Relaxed structures from a DFT study of interstitial H in a stack of monoclinic HfO2(001) between Ti3AlC(001) electrodes

They can include metastable forms and reference structures, such as a clean host or a free molecule. Learned potentials proposed many of the starting structures, and made any amorphous part.

A periodic cell (Al24C16HHf60O120Ti56, net moment 1 μB), relaxed in r2SCAN:
277
Lattice="11.465 0 0 0.1213 11.555 0 -0.1703 -0.0264 27.0617" pbc="T T T"
Al 5.261 0.028 0.012
Al 10.998 0.027 0.049
Ti 5.618 3.113 0.001
Ti 2.587 6.067 0.039
Al 8.372 8.833 0.017
Al 8.282 3.086 0.225
Al 5.434 5.787 0.207
Al 2.537 8.806 0.175
Ti 1.073 1.579 1.823
Ti 6.864 10.217 1.835
Ti 3.903 1.566 1.859
Ti 1.101 4.423 1.882
Ti 9.72 7.307 1.934
C 2.455 0.114 1.961
C 8.2 0.101 2.027
Ti 6.751 1.522 2.016
Ti 9.669 1.53 2.046
C 11.102 2.99 2.042
Ti 3.915 4.398 2.027
Ti 6.902 7.363 1.981
C 5.424 8.758 1.988
C 11.163 8.766 2.015
Ti 4.03 10.23 2.011
Ti 9.708 10.186 1.972
C 5.369 2.992 2.09
Ti 9.726 4.472 2.129
C 2.532 5.875 2.106
C 8.274 5.88 2.074
Ti 1.071 7.279 2.052
Ti 4.004 7.294 2.124
Ti 1.119 10.233 2.067
Ti 6.818 4.45 2.226
Ti 8.121 0.017 4.103
Al 5.33 0.095 4.113
Al 11.066 0.118 4.085
Ti 2.517 0.21 4.068
Al 2.5 2.983 4.126
Ti 11.216 3.021 4.136
Ti 11.077 8.696 4.113
Al 2.566 8.758 4.113
Ti 5.523 8.835 4.097
Al 8.29 8.762 4.12
Ti 5.277 2.901 4.174
Al 8.245 2.966 4.159
Ti 2.462 5.769 4.182
Al 5.397 5.882 4.175
Al 11.135 5.873 4.171
Ti 8.323 5.971 4.209
Ti 1.118 10.225 6.049
Ti 9.671 1.507 6.139
C 2.467 0.1 6.166
C 8.203 0.087 6.187
C 11.09 2.979 6.236
Ti 6.825 4.42 6.194
Ti 3.993 7.304 6.173
C 5.428 8.762 6.175
C 11.151 8.761 6.22
Ti 4.05 10.249 6.199
Ti 9.698 10.164 6.182
Ti 6.732 1.467 6.282
Ti 1.11 1.599 6.295
C 5.382 2.971 6.273
Ti 3.907 4.389 6.274
Ti 9.718 4.462 6.253
C 2.522 5.887 6.297
Ti 1.064 7.285 6.281
Ti 6.895 7.357 6.302
Ti 3.922 1.525 6.375
Ti 1.082 4.419 6.402
C 8.258 5.879 6.377
Ti 9.698 7.331 6.413
Ti 6.878 10.193 6.365
Al 2.558 8.862 8.025
Al 11.037 0.027 8.086
Al 8.271 2.907 8.065
Al 5.39 5.837 8.128
Al 5.3 0.039 8.325
Ti 8.278 0.162 8.297
Al 2.594 3.079 8.315
Al 11.09 5.832 8.254
Ti 5.371 8.595 8.259
Ti 11.302 8.948 8.347
Ti 2.391 11.529 8.277
Ti 11.095 2.748 8.369
Ti 5.33 3.158 8.358
Ti 2.641 6.109 8.444
Al 8.4 8.919 8.424
Ti 8.265 5.497 8.537
H 2.301 4.696 9.476
O 3.73 3.104 9.887
O 2.49 0.69 10.03
O 10.33 5.853 9.96
O 5.728 8.263 10.133
O 8.039 0.916 10.161
O 0.285 2.406 10.323
O 11.296 8.605 10.272
O 5.295 11.467 10.271
O 7.584 4.819 10.52
O 2.659 6.802 10.492
Hf 6.412 6.43 10.885
Hf 1.832 8.554 10.892
Hf 10.947 4.133 10.966
Hf 4.081 1.504 11.055
Hf 7.775 2.831 11.111
Hf 8.851 10.922 11.103
Hf 0.853 0.667 11.239
Hf 3.189 4.933 11.191
Hf 10.141 7.371 11.35
Hf 5.448 9.77 11.376
O 5.847 2.468 11.542
O 8.122 7.248 11.642
O 10.41 0.122 11.729
O 1.22 4.71 11.73
O 3.501 9.446 11.679
O 9.623 3.101 12.148
O 5.104 5.374 12.084
O 7.352 10.055 12.244
O 0.564 7.619 12.412
O 2.721 0.779 12.453
O 3.54 3.177 12.54
O 1.248 10.184 12.479
O 10.397 5.601 12.586
O 5.843 7.87 12.647
O 8.119 0.918 12.656
O 9.711 8.785 12.885
O 0.478 1.697 13.038
O 7.394 3.859 13.059
O 2.876 6.061 13.136
O 5.102 10.89 13.138
Hf 5.42 3.557 13.438
Hf 9.971 1.247 13.523
Hf 7.721 8.203 13.495
Hf 3.083 10.474 13.529
Hf 0.877 5.843 13.554
Hf 9.085 4.561 13.89
Hf 4.538 6.855 13.914
Hf 0.014 9.185 13.893
Hf 6.902 11.526 13.936
Hf 2.237 2.243 13.98
O 5.819 1.75 14.267
O 1.298 4.02 14.34
O 8.234 6.405 14.282
O 3.588 8.639 14.288
O 10.588 11.019 14.337
O 10.005 2.893 14.848
O 5.466 5.168 14.83
O 0.92 7.485 14.946
O 7.798 9.82 14.871
O 3.11 0.526 14.976
O 8.481 0.812 15.2
O 3.901 3.124 15.169
O 10.825 5.435 15.182
O 6.274 7.752 15.201
O 1.663 10.046 15.167
O 8.075 4.273 15.721
O 10.353 8.827 15.664
O 1.145 1.913 15.775
O 3.577 6.583 15.811
O 5.907 11.222 15.799
Hf 4.788 1.435 16.137
Hf 0.236 3.748 16.138
Hf 7.151 6.073 16.132
Hf 9.487 10.673 16.124
Hf 2.584 8.352 16.151
Hf 8.54 2.454 16.53
Hf 3.983 4.736 16.55
Hf 1.644 0.11 16.587
Hf 10.891 7.063 16.552
Hf 6.324 9.378 16.559
O 6.532 2.175 16.897
O 1.975 4.478 16.909
O 4.316 9.119 16.906
O 8.882 6.724 16.965
O 11.223 11.318 16.955
O 10.422 2.714 17.475
O 5.88 5.04 17.507
O 1.321 7.329 17.54
O 8.223 9.651 17.52
O 3.546 0.403 17.556
O 8.829 0.566 17.78
O 4.259 2.862 17.773
O 11.177 5.189 17.805
O 6.619 7.499 17.809
O 2.059 9.791 17.83
O 1.269 1.114 18.409
O 8.167 3.504 18.354
O 3.626 5.695 18.442
O 10.518 8.129 18.358
O 5.955 10.348 18.423
Hf 10.718 0.834 18.746
Hf 6.163 3.161 18.733
Hf 1.613 5.454 18.77
Hf 8.51 7.789 18.781
Hf 3.956 10.08 18.788
Hf 3.015 1.82 19.187
Hf 9.888 4.186 19.162
Hf 5.357 6.476 19.194
Hf 0.781 8.762 19.204
Hf 7.696 11.091 19.177
O 6.639 1.348 19.531
O 2.009 3.586 19.506
O 4.355 8.239 19.542
O 11.366 10.594 19.619
O 9.064 6.039 19.676
O 10.772 2.504 20.042
O 1.677 7.085 20.139
O 3.906 0.14 20.153
O 6.282 4.781 20.162
O 8.588 9.412 20.157
O 4.695 2.743 20.348
O 9.261 0.41 20.369
O 0.145 5.031 20.449
O 7.027 7.358 20.416
O 2.468 9.647 20.537
O 8.797 3.855 20.952
O 11.151 8.417 21.01
O 6.653 10.809 21.011
O 1.971 1.486 21.076
O 4.372 6.18 21.062
Hf 5.539 1.014 21.339
Hf 1.007 3.308 21.342
Hf 7.927 5.662 21.441
Hf 3.407 7.948 21.438
Hf 10.298 10.291 21.404
Hf 9.244 2.051 21.722
Hf 4.859 4.329 21.796
Hf 0.238 6.644 21.823
Hf 7.11 9 21.832
Hf 2.474 11.229 21.922
O 2.806 3.955 22.112
O 7.286 1.642 22.226
O 5.098 8.739 22.208
O 0.518 10.899 22.379
O 11.139 2.279 22.511
O 9.736 5.966 22.503
O 2.109 6.861 22.672
O 4.248 0.036 22.784
O 6.686 4.642 22.831
O 9.072 9.226 22.765
O 9.564 0.231 22.943
O 5.034 2.459 22.893
O 7.432 7.198 22.972
O 0.542 4.727 23.133
O 2.849 9.34 23.289
O 8.861 3.146 23.575
O 11.328 7.766 23.611
O 4.436 5.312 23.669
O 6.785 10.077 23.676
O 1.941 0.714 23.864
Hf 2.486 4.876 23.927
Hf -0.064 0.848 23.973
Hf 6.977 2.54 24.088
Hf 9.318 7.379 24.056
Hf 4.804 9.787 24.113
Hf 3.775 1.585 24.323
Hf 10.307 4.303 24.285
Hf 6.14 6.174 24.428
Hf 8.651 10.671 24.378
Hf 1.618 8.145 24.498
O 5.334 7.977 24.869
O 7.622 0.814 24.959
O 2.651 3.203 25.02
O 8.18 5.963 25.012
O 11.131 2.598 25.054
O 2.24 6.394 25.176
O 5.355 2.366 25.308
O 10.573 11.227 25.308
O 9.039 8.855 25.419
O 4.29 11.451 25.414
Al 2.404 3.027 26.948
Ti 5.163 8.487 26.904
Ti 2.522 11.427 26.928
Ti 7.903 0.366 26.989
Ti 10.866 3.017 26.959
Ti 7.985 5.673 26.976
Al 10.884 5.811 26.954
Ti 11.026 8.713 26.976
